Relaxed structures from a DFT study of B on C's site at the C core of the Frank partial of vacancy type in SiC (P63mc)

They can include metastable forms and reference structures, such as a clean host or a free molecule. Learned potentials proposed many of the starting structures, and made any amorphous part.

The defect in the dipole's cell (BC359Si360, charge +1), relaxed in r2SCAN:
720
Lattice="15.9459 -19.0004 0.0069 16.0182 19.0004 0.1043 0 0 12.3107" pbc="T T T"
C 15.936 -9.074 0.031
Si 19.472 -8.433 0.049
C 21.251 -8.994 0.052
C 14.196 -6.489 0.051
C 19.48 -6.546 0.072
Si 15.982 -5.931 0.069
Si 21.235 -5.864 0.075
C 16.03 -4.06 0.106
C 21.252 -3.998 0.095
C 10.711 -3.726 0.065
Si 17.795 -3.438 0.111
Si 12.55 -3.341 0.104
C 9.011 2.92 0.108
Si 10.755 3.781 0.147
Si 21.25 3.988 0.146
C 10.697 5.626 0.113
Si 7.115 5.761 0.062
C 21.277 5.849 0.106
C 16.013 5.931 0.122
Si 12.467 6.389 0.117
Si 17.774 6.571 0.114
C 7.127 7.663 0.062
C 12.471 8.262 0.095
C 17.769 8.462 0.09
Si 10.662 8.691 0.084
Si 15.994 9.08 0.09
C 10.663 10.569 0.064
C 17.873 -1.565 0.15
C 12.689 -1.512 0.184
Si 16.135 -0.936 0.161
Si 21.358 -0.914 0.151
C 16.13 0.93 0.192
Si 14.4 1.554 0.204
Si 19.541 1.55 0.222
C 14.298 3.413 0.16
C 19.493 3.42 0.155
Si 16.038 4.059 0.151
Si 10.987 -0.867 0.255
C 11.078 0.924 0.283
C 21.277 0.915 0.304
Si 9.293 1.122 0.371
Si 6.354 0.24 1.236
C 25.259 0.46 1.345
C 7.991 -3.343 1.413
C 2.624 -2.906 1.446
Si 4.45 -2.322 1.423
C 4.497 -0.364 1.356
Si 0.787 0.323 1.427
C 16.784 -16.754 1.47
C 18.619 -14.201 1.52
C 13.234 -14.038 1.5
Si 15.031 -13.488 1.513
Si 20.404 -13.514 1.547
C 15.042 -11.571 1.543
C 9.731 -11.101 1.518
Si 13.286 -10.825 1.537
C 7.943 -8.394 1.501
Si 11.515 -8.154 1.539
C 6.157 -5.689 1.478
Si 7.962 -5.247 1.463
Si 24.227 -1.103 1.539
C 30.894 -0.306 1.538
Si 27.185 0.531 1.479
C 6.362 2.29 1.481
Si 2.663 2.879 1.47
C 20.402 -11.586 1.573
Si 18.607 -10.995 1.562
C 18.598 -9.096 1.581
C 13.266 -8.932 1.555
C 23.924 -8.742 1.6
Si 16.829 -8.457 1.577
Si 22.117 -8.302 1.596
C 16.843 -6.568 1.605
C 22.117 -6.435 1.61
C 11.52 -6.272 1.558
Si 18.609 -5.936 1.614
Si 13.339 -5.836 1.593
Si 23.865 -5.708 1.6
C 18.645 -4.064 1.643
C 13.396 -3.984 1.639
C 23.843 -3.889 1.598
Si 20.396 -3.404 1.642
Si 9.822 -3.069 1.611
Si 25.497 -2.975 1.592
C 29.109 -2.932 1.566
C 27.366 2.52 1.562
Si 29.187 3.026 1.575
Si 8.041 3.34 1.623
Si 23.878 3.798 1.577
C 8.028 5.238 1.613
C 23.933 5.644 1.588
Si 25.754 6.001 1.601
Si 9.781 6.116 1.643
Si 20.416 6.505 1.643
C 9.797 7.993 1.626
Si 7.981 8.384 1.604
C 15.125 8.426 1.633
C 20.417 8.387 1.621
Si 23.994 8.717 1.608
Si 13.333 8.949 1.63
Si 18.655 9.073 1.624
C 13.32 10.846 1.607
C 18.639 10.971 1.605
Si 11.511 11.304 1.601
Si 22.198 11.403 1.602
Si 16.857 11.631 1.604
C 11.496 13.217 1.589
C 16.838 13.554 1.583
Si 13.216 14.09 1.58
Si 18.634 14.166 1.577
Si 14.97 16.755 1.555
Si 15.182 -3.42 1.65
C 15.275 -1.554 1.698
C 20.49 -1.544 1.684
Si 13.551 -0.916 1.721
Si 18.732 -0.938 1.694
Si 16.963 1.562 1.731
C 11.686 3.335 1.702
C 16.897 3.438 1.694
C 22.093 3.358 1.69
Si 13.422 4 1.694
Si 18.644 4.055 1.69
C 13.376 5.849 1.661
C 18.642 5.93 1.657
Si 15.132 6.541 1.657
C 9.932 -1.247 1.781
C 13.575 0.928 1.754
C 18.697 0.927 1.751
Si 11.849 1.525 1.798
Si 22.168 1.513 1.882
B 8.682 -0.296 2.088
C 7.227 -0.633 2.666
Si 24.479 1.274 2.832
Si 7.145 -2.569 2.914
Si 3.559 0.304 2.923
C 14.041 -16.692 3.005
Si 15.872 -16.098 3.014
C 15.914 -14.173 3.047
Si 12.382 -13.299 3.044
Si 8.846 -7.861 3.04
C 8.831 -5.963 3.019
Si 5.298 -4.974 3.01
C 5.321 -3.04 2.973
C 1.719 -0.327 2.957
C 28.06 -0.27 3.04
C 3.59 2.236 3
Si 5.402 2.916 3.024
Si 17.711 -13.555 3.062
C 17.718 -11.637 3.093
C 12.384 -11.386 3.071
Si 15.942 -10.97 3.087
Si 21.263 -10.879 3.121
Si 10.637 -10.574 3.061
C 15.935 -9.074 3.109
C 21.251 -8.994 3.129
C 10.601 -8.682 3.072
Si 14.178 -8.368 3.102
Si 19.472 -8.433 3.127
Si 24.798 -8.036 3.14
C 14.195 -6.489 3.129
C 19.48 -6.546 3.15
C 24.799 -6.166 3.138
Si 15.982 -5.931 3.147
Si 10.661 -5.592 3.101
Si 26.521 -5.265 3.134
Si 22.991 -3.315 3.136
C 26.493 -3.336 3.128
Si 28.157 -2.332 3.1
C 23.154 -1.419 3.11
Si 29.959 0.356 3.073
C 24.699 3.092 3.094
Si 26.544 3.324 3.111
C 5.385 4.874 3.078
C 26.602 5.246 3.136
Si 7.115 5.761 3.142
Si 23.075 6.326 3.139
C 7.127 7.662 3.141
C 23.077 8.2 3.146
C 10.663 10.569 3.142
C 21.301 10.839 3.145
C 15.974 10.982 3.147
Si 14.175 11.555 3.142
Si 19.533 11.576 3.142
C 14.146 13.496 3.123
C 19.517 13.493 3.121
Si 15.926 14.187 3.118
C 15.902 16.117 3.097
Si 17.723 16.746 3.086
Si 21.235 -5.864 3.152
C 16.029 -4.06 3.183
C 21.252 -3.998 3.173
C 10.71 -3.729 3.155
Si 17.794 -3.438 3.188
Si 12.545 -3.341 3.181
C 17.871 -1.565 3.228
Si 16.133 -0.936 3.238
Si 21.358 -0.914 3.229
C 9 2.937 3.197
C 14.297 3.412 3.238
C 19.493 3.42 3.233
Si 10.751 3.783 3.227
Si 21.25 3.988 3.224
Si 16.037 4.059 3.23
C 10.695 5.627 3.191
C 21.276 5.849 3.184
C 16.012 5.931 3.2
Si 12.466 6.389 3.195
Si 17.773 6.571 3.193
C 12.471 8.262 3.173
C 17.769 8.462 3.169
Si 10.662 8.691 3.163
Si 21.321 8.949 3.157
Si 15.993 9.079 3.168
C 12.671 -1.508 3.256
Si 10.96 -0.868 3.307
C 11.03 0.923 3.345
C 16.127 0.93 3.271
Si 14.396 1.553 3.283
Si 19.541 1.55 3.3
C 21.277 0.915 3.382
Si 9.233 1.137 3.454
Si 6.305 0.227 4.297
C 4.481 -0.366 4.44
C 25.259 0.46 4.423
C 16.783 -16.754 4.547
Si 7.969 -5.247 4.541
C 7.996 -3.342 4.485
C 2.622 -2.907 4.525
Si 4.446 -2.325 4.5
Si 0.785 0.324 4.505
C 6.351 2.283 4.548
Si 2.661 2.88 4.547
C 18.618 -14.2 4.597
C 13.234 -14.038 4.578
Si 15.031 -13.488 4.591
Si 20.404 -13.514 4.624
C 15.042 -11.571 4.62
C 9.731 -11.101 4.597
Si 18.606 -10.995 4.639
Si 13.286 -10.825 4.614
C 13.266 -8.932 4.633
C 7.944 -8.393 4.58
Si 11.515 -8.154 4.619
C 11.521 -6.272 4.639
C 6.161 -5.686 4.556
C 29.109 -2.932 4.644
Si 24.227 -1.103 4.617
C 30.892 -0.306 4.615
Si 27.186 0.531 4.556
C 27.366 2.52 4.64
Si 14.969 16.754 4.633
C 20.402 -11.587 4.651
C 18.598 -9.096 4.659
C 23.924 -8.743 4.678
Si 16.829 -8.457 4.655
Si 22.117 -8.302 4.673
C 16.843 -6.567 4.682
C 22.117 -6.435 4.688
Si 18.609 -5.936 4.692
Si 13.34 -5.835 4.67
Si 23.865 -5.708 4.678
C 18.645 -4.064 4.72
C 13.396 -3.982 4.716
C 23.843 -3.889 4.675
Si 15.182 -3.419 4.727
Si 20.396 -3.404 4.72
Si 9.814 -3.029 4.688
Si 25.497 -2.975 4.67
Si 29.187 3.026 4.653
Si 8.031 3.336 4.713
Si 23.878 3.798 4.655
C 8.025 5.235 4.696
C 23.933 5.645 4.666
C 13.373 5.844 4.738
C 18.642 5.93 4.735
Si 25.755 6.001 4.679
Si 9.779 6.112 4.723
Si 15.129 6.539 4.735
Si 20.416 6.505 4.721
C 9.797 7.99 4.705
Si 7.981 8.383 4.683
C 15.124 8.424 4.712
C 20.417 8.387 4.7
Si 23.994 8.717 4.687
Si 13.332 8.947 4.708
Si 18.655 9.073 4.704
C 13.32 10.845 4.685
C 18.639 10.971 4.686
Si 11.511 11.303 4.679
Si 22.2 11.404 4.681
Si 16.857 11.631 4.682
C 11.496 13.217 4.667
C 16.838 13.554 4.662
Si 13.216 14.09 4.659
Si 18.633 14.166 4.655
C 15.269 -1.553 4.772
C 20.489 -1.544 4.761
Si 13.543 -0.917 4.796
Si 18.731 -0.938 4.771
C 13.559 0.926 4.825
C 18.696 0.927 4.829
Si 16.961 1.562 4.808
C 11.68 3.325 4.776
C 16.897 3.438 4.772
C 22.093 3.358 4.767
Si 13.416 3.995 4.771
Si 18.644 4.055 4.768
C 9.941 -1.185 4.886
Si 11.824 1.512 4.876
Si 22.168 1.513 4.959
C 8.777 -0.119 5.131
C 7.34 -0.578 5.628
Si 24.48 1.274 5.909
C 5.347 -3.005 6.047
Si 7.183 -2.535 5.974
C 1.714 -0.326 6.036
Si 3.551 0.306 6.003
C 14.041 -16.692 6.082
Si 15.872 -16.097 6.092
C 15.914 -14.173 6.125
Si 17.711 -13.555 6.14
Si 12.382 -13.299 6.122
C 12.384 -11.385 6.149
Si 10.637 -10.573 6.139
Si 8.848 -7.858 6.119
C 8.834 -5.957 6.098
Si 5.311 -4.958 6.087
C 28.06 -0.27 6.118
C 3.586 2.236 6.077
Si 5.398 2.913 6.101
C 17.717 -11.637 6.171
Si 15.942 -10.969 6.165
Si 21.263 -10.88 6.199
C 15.935 -9.074 6.187
C 21.251 -8.994 6.207
C 10.6 -8.681 6.15
Si 14.178 -8.367 6.179
Si 19.472 -8.433 6.204
Si 24.798 -8.036 6.218
C 14.195 -6.488 6.207
C 19.48 -6.546 6.227
C 24.8 -6.167 6.216
Si 15.982 -5.93 6.224
Si 21.235 -5.864 6.23
Si 10.661 -5.578 6.176
Si 26.521 -5.265 6.212
C 10.707 -3.709 6.227
Si 22.99 -3.315 6.214
C 26.493 -3.336 6.206
Si 28.157 -2.332 6.178
C 23.154 -1.42 6.188
Si 29.959 0.356 6.151
C 24.699 3.092 6.172
Si 26.544 3.324 6.189
C 5.384 4.872 6.155
C 26.602 5.246 6.213
Si 7.114 5.759 6.222
Si 23.075 6.326 6.217
C 7.126 7.661 6.22
C 23.077 8.201 6.224
C 17.768 8.462 6.247
Si 10.661 8.689 6.241
Si 21.321 8.951 6.235
Si 15.993 9.079 6.246
C 10.663 10.567 6.22
C 21.303 10.842 6.223
C 15.974 10.982 6.225
Si 14.175 11.555 6.22
Si 19.537 11.581 6.22
C 14.146 13.495 6.201
C 19.527 13.504 6.198
Si 15.926 14.187 6.197
C 15.901 16.117 6.175
Si 17.722 16.747 6.165
C 16.029 -4.059 6.26
C 21.252 -3.999 6.25
Si 17.794 -3.438 6.265
Si 12.549 -3.34 6.26
C 17.869 -1.565 6.304
C 12.689 -1.512 6.341
Si 16.13 -0.936 6.314
Si 21.358 -0.914 6.306
C 16.121 0.929 6.345
C 8.988 2.873 6.268
C 14.294 3.41 6.314
C 19.494 3.42 6.311
Si 10.738 3.757 6.305
Si 21.251 3.988 6.302
Si 16.036 4.057 6.306
C 10.69 5.611 6.268
C 21.277 5.849 6.262
C 16.011 5.93 6.278
Si 12.462 6.382 6.273
Si 17.772 6.57 6.271
C 12.469 8.257 6.251
Si 10.985 -0.872 6.4
C 11.039 0.918 6.442
Si 14.388 1.551 6.358
Si 19.542 1.55 6.377
C 21.277 0.915 6.459
Si 9.227 1.041 6.548
Si 6.324 0.258 7.391
C 4.487 -0.355 7.507
C 25.259 0.46 7.501
C 16.783 -16.753 7.625
C 6.165 -5.678 7.633
Si 7.971 -5.234 7.618
C 8 -3.323 7.561
C 2.628 -2.902 7.601
Si 4.455 -2.31 7.576
Si 0.783 0.324 7.583
Si 27.185 0.531 7.634
C 6.347 2.29 7.632
Si 2.661 2.88 7.626
C 18.618 -14.2 7.675
C 13.234 -14.038 7.656
Si 15.031 -13.488 7.668
Si 20.403 -13.515 7.702
C 15.042 -11.57 7.698
C 20.401 -11.588 7.728
C 9.731 -11.101 7.674
Si 18.606 -10.995 7.717
Si 13.286 -10.824 7.692
C 18.598 -9.096 7.736
C 13.266 -8.931 7.711
Si 16.829 -8.457 7.733
C 7.945 -8.39 7.657
Si 11.514 -8.15 7.695
C 11.519 -6.265 7.715
Si 13.34 -5.834 7.748
Si 25.497 -2.975 7.747
C 29.109 -2.932 7.722
Si 24.227 -1.103 7.694
C 30.892 -0.306 7.694
C 27.366 2.52 7.718
Si 29.187 3.026 7.731
Si 23.879 3.798 7.732
C 23.933 5.644 7.744
C 11.496 13.217 7.744
C 16.841 13.556 7.738
Si 13.216 14.09 7.736
Si 18.637 14.171 7.732
Si 14.969 16.755 7.711
C 23.925 -8.743 7.755
Si 22.117 -8.303 7.751
C 16.844 -6.567 7.76
C 22.117 -6.436 7.766
Si 18.61 -5.936 7.769
Si 23.865 -5.708 7.756
C 18.645 -4.064 7.798
C 13.396 -3.982 7.795
C 23.843 -3.889 7.753
Si 15.182 -3.419 7.806
Si 20.396 -3.404 7.797
Si 9.817 -3.016 7.771
C 20.489 -1.544 7.838
Si 18.731 -0.938 7.848
Si 8.036 3.318 7.784
C 16.897 3.438 7.848
C 22.093 3.358 7.845
Si 13.415 3.994 7.848
Si 18.644 4.055 7.845
C 8.029 5.223 7.771
C 13.373 5.843 7.816
C 18.642 5.93 7.813
Si 25.754 6.001 7.757
Si 9.779 6.106 7.799
Si 15.129 6.539 7.812
Si 20.416 6.506 7.798
C 9.798 7.986 7.782
Si 7.982 8.382 7.76
C 15.124 8.424 7.789
C 20.417 8.388 7.777
Si 23.994 8.719 7.764
Si 13.331 8.946 7.785
Si 18.656 9.075 7.781
C 13.319 10.844 7.763
C 18.641 10.975 7.762
Si 11.511 11.303 7.756
Si 22.202 11.409 7.758
Si 16.858 11.633 7.759
C 15.274 -1.554 7.853
Si 13.55 -0.916 7.88
C 13.566 0.927 7.908
C 18.696 0.927 7.904
Si 16.961 1.562 7.883
C 11.68 3.323 7.856
C 9.947 -1.178 7.975
Si 11.831 1.51 7.958
Si 22.168 1.513 8.037
C 8.771 -0.077 8.213
C 7.299 -0.562 8.737
Si 24.479 1.274 8.987
C 5.346 -3.003 9.124
Si 7.178 -2.52 9.053
C 1.717 -0.325 9.112
Si 3.557 0.308 9.081
C 14.041 -16.692 9.161
Si 15.872 -16.097 9.17
C 15.914 -14.173 9.203
Si 17.711 -13.555 9.218
Si 12.382 -13.299 9.2
C 17.718 -11.637 9.249
C 12.384 -11.385 9.226
Si 15.942 -10.969 9.243
Si 10.637 -10.573 9.216
C 10.6 -8.68 9.226
Si 8.847 -7.855 9.196
C 8.833 -5.953 9.175
Si 5.312 -4.954 9.164
C 28.06 -0.269 9.196
Si 29.959 0.356 9.229
C 3.587 2.238 9.157
Si 5.399 2.916 9.184
C 24.699 3.092 9.25
C 5.384 4.874 9.234
Si 17.725 16.749 9.241
Si 21.263 -10.881 9.276
C 15.936 -9.074 9.264
C 21.252 -8.995 9.284
Si 14.178 -8.367 9.257
Si 19.472 -8.433 9.282
Si 24.799 -8.036 9.295
C 14.196 -6.488 9.284
C 19.48 -6.546 9.305
C 24.8 -6.167 9.294
Si 15.982 -5.931 9.302
Si 21.235 -5.864 9.308
Si 10.661 -5.575 9.254
Si 26.521 -5.265 9.29
C 16.03 -4.06 9.338
C 21.252 -3.999 9.327
C 10.707 -3.704 9.308
Si 17.795 -3.438 9.343
Si 12.549 -3.338 9.34
Si 22.99 -3.315 9.291
C 26.493 -3.336 9.283
Si 28.157 -2.332 9.256
C 23.154 -1.419 9.265
C 8.993 2.876 9.349
Si 26.544 3.324 9.267
C 26.602 5.246 9.291
C 10.692 5.612 9.346
Si 7.115 5.757 9.295
C 21.277 5.849 9.339
Si 23.075 6.326 9.294
Si 12.463 6.382 9.35
Si 17.773 6.571 9.347
C 7.127 7.66 9.295
C 23.076 8.201 9.301
C 12.469 8.258 9.328
C 17.769 8.463 9.323
Si 10.662 8.689 9.318
Si 21.321 8.952 9.311
Si 15.993 9.08 9.323
C 10.663 10.567 9.297
C 21.303 10.844 9.299
C 15.974 10.982 9.302
Si 14.175 11.555 9.297
Si 19.538 11.583 9.297
C 14.147 13.496 9.278
C 19.528 13.505 9.276
Si 15.928 14.188 9.273
C 15.903 16.118 9.252
C 17.873 -1.565 9.382
C 12.687 -1.51 9.424
Si 16.135 -0.936 9.393
Si 21.358 -0.914 9.383
C 16.129 0.929 9.422
Si 14.398 1.552 9.434
C 14.297 3.411 9.391
C 19.493 3.42 9.388
Si 10.742 3.759 9.383
Si 21.25 3.988 9.379
Si 16.037 4.058 9.383
C 16.012 5.931 9.355
Si 10.981 -0.868 9.486
C 11.048 0.92 9.53
C 21.276 0.915 9.536
Si 19.541 1.55 9.454
Si 9.238 1.048 9.629
Si 6.338 0.238 10.466
C 7.995 -3.323 10.639
C 4.49 -0.358 10.583
C 25.259 0.46 10.579
C 16.784 -16.753 10.704
C 13.234 -14.038 10.733
Si 15.031 -13.488 10.746
C 7.944 -8.391 10.734
C 6.163 -5.679 10.711
Si 7.968 -5.234 10.696
C 2.627 -2.903 10.678
Si 4.453 -2.312 10.654
Si 0.787 0.324 10.661
Si 27.185 0.531 10.712
C 6.354 2.291 10.713
Si 2.662 2.88 10.705
C 18.619 -14.2 10.754
Si 20.404 -13.515 10.78
C 15.042 -11.571 10.776
C 20.402 -11.587 10.806
C 9.731 -11.101 10.751
Si 18.607 -10.995 10.795
Si 13.286 -10.824 10.769
C 18.598 -9.096 10.814
C 13.266 -8.932 10.788
C 23.924 -8.743 10.833
Si 16.829 -8.457 10.81
Si 22.117 -8.302 10.828
Si 11.515 -8.153 10.771
C 16.844 -6.568 10.837
C 22.117 -6.435 10.843
C 11.521 -6.271 10.789
Si 18.61 -5.936 10.847
Si 13.34 -5.835 10.825
Si 23.865 -5.708 10.833
C 23.843 -3.889 10.831
Si 25.497 -2.975 10.825
C 29.11 -2.932 10.799
Si 24.227 -1.103 10.772
C 30.893 -0.306 10.772
C 27.366 2.52 10.795
Si 29.187 3.026 10.808
Si 23.878 3.798 10.81
C 8.028 5.232 10.847
C 23.933 5.644 10.821
Si 25.754 6.001 10.834
Si 7.982 8.383 10.836
Si 23.994 8.718 10.841
C 13.32 10.845 10.84
C 18.641 10.974 10.839
Si 11.511 11.303 10.834
Si 22.201 11.408 10.836
Si 16.858 11.633 10.836
C 11.496 13.217 10.822
C 16.84 13.556 10.816
Si 13.217 14.09 10.813
Si 18.636 14.17 10.81
Si 14.97 16.755 10.788
C 18.645 -4.064 10.876
C 13.398 -3.984 10.872
Si 15.184 -3.42 10.883
Si 20.396 -3.404 10.875
Si 9.81 -3.018 10.854
C 15.279 -1.554 10.93
C 20.49 -1.544 10.916
Si 18.732 -0.938 10.926
Si 8.037 3.331 10.855
C 11.688 3.329 10.933
C 16.897 3.438 10.926
C 22.093 3.358 10.922
Si 13.421 3.998 10.925
Si 18.644 4.055 10.922
C 13.376 5.847 10.893
C 18.642 5.93 10.89
Si 9.78 6.111 10.875
Si 15.131 6.54 10.889
Si 20.416 6.506 10.875
C 9.798 7.99 10.859
C 15.125 8.425 10.866
C 20.417 8.388 10.854
Si 13.332 8.948 10.862
Si 18.656 9.075 10.857
Si 13.556 -0.915 10.957
C 13.582 0.928 10.983
C 18.697 0.927 10.983
Si 11.855 1.518 11.03
Si 16.963 1.562 10.962
C 9.923 -1.173 11.069
Si 22.168 1.513 11.114
C 8.758 -0.093 11.338
C 7.278 -0.571 11.843
Si 7.171 -2.532 12.138
Si 24.479 1.274 12.065
C 14.042 -16.692 12.238
Si 15.872 -16.097 12.248
Si 5.308 -4.96 12.243
C 5.34 -3.012 12.204
C 1.721 -0.326 12.191
Si 3.565 0.305 12.157
C 3.591 2.236 12.235
C 15.914 -14.173 12.28
Si 17.712 -13.555 12.296
Si 12.382 -13.299 12.277
C 17.718 -11.637 12.326
C 12.384 -11.385 12.304
Si 15.942 -10.97 12.32
Si 10.637 -10.573 12.293
C 10.6 -8.681 12.304
Si 14.178 -8.368 12.334
Si 8.846 -7.859 12.273
C 8.831 -5.959 12.252
Si 10.662 -5.589 12.326
Si 28.157 -2.332 12.333
C 23.154 -1.419 12.343
C 28.06 -0.269 12.273
Si 29.959 0.356 12.307
Si 5.404 2.913 12.26
C 24.699 3.092 12.327
Si 26.544 3.324 12.344
C 5.385 4.873 12.312
C 15.903 16.117 12.329
Si 17.725 16.748 12.319
Si 21.263 -10.879 12.353
Si 24.798 -8.035 12.373
C 24.799 -6.166 12.371
Si 26.521 -5.265 12.367
Si 22.99 -3.315 12.369
C 26.493 -3.336 12.361
C 26.602 5.246 12.369
Si 23.075 6.326 12.372
C 23.077 8.2 12.378
Si 21.321 8.95 12.388
C 21.302 10.841 12.376
C 15.974 10.982 12.379
Si 14.175 11.556 12.375
Si 19.536 11.58 12.374
C 14.147 13.496 12.355
C 19.525 13.502 12.353
Si 15.927 14.187 12.351
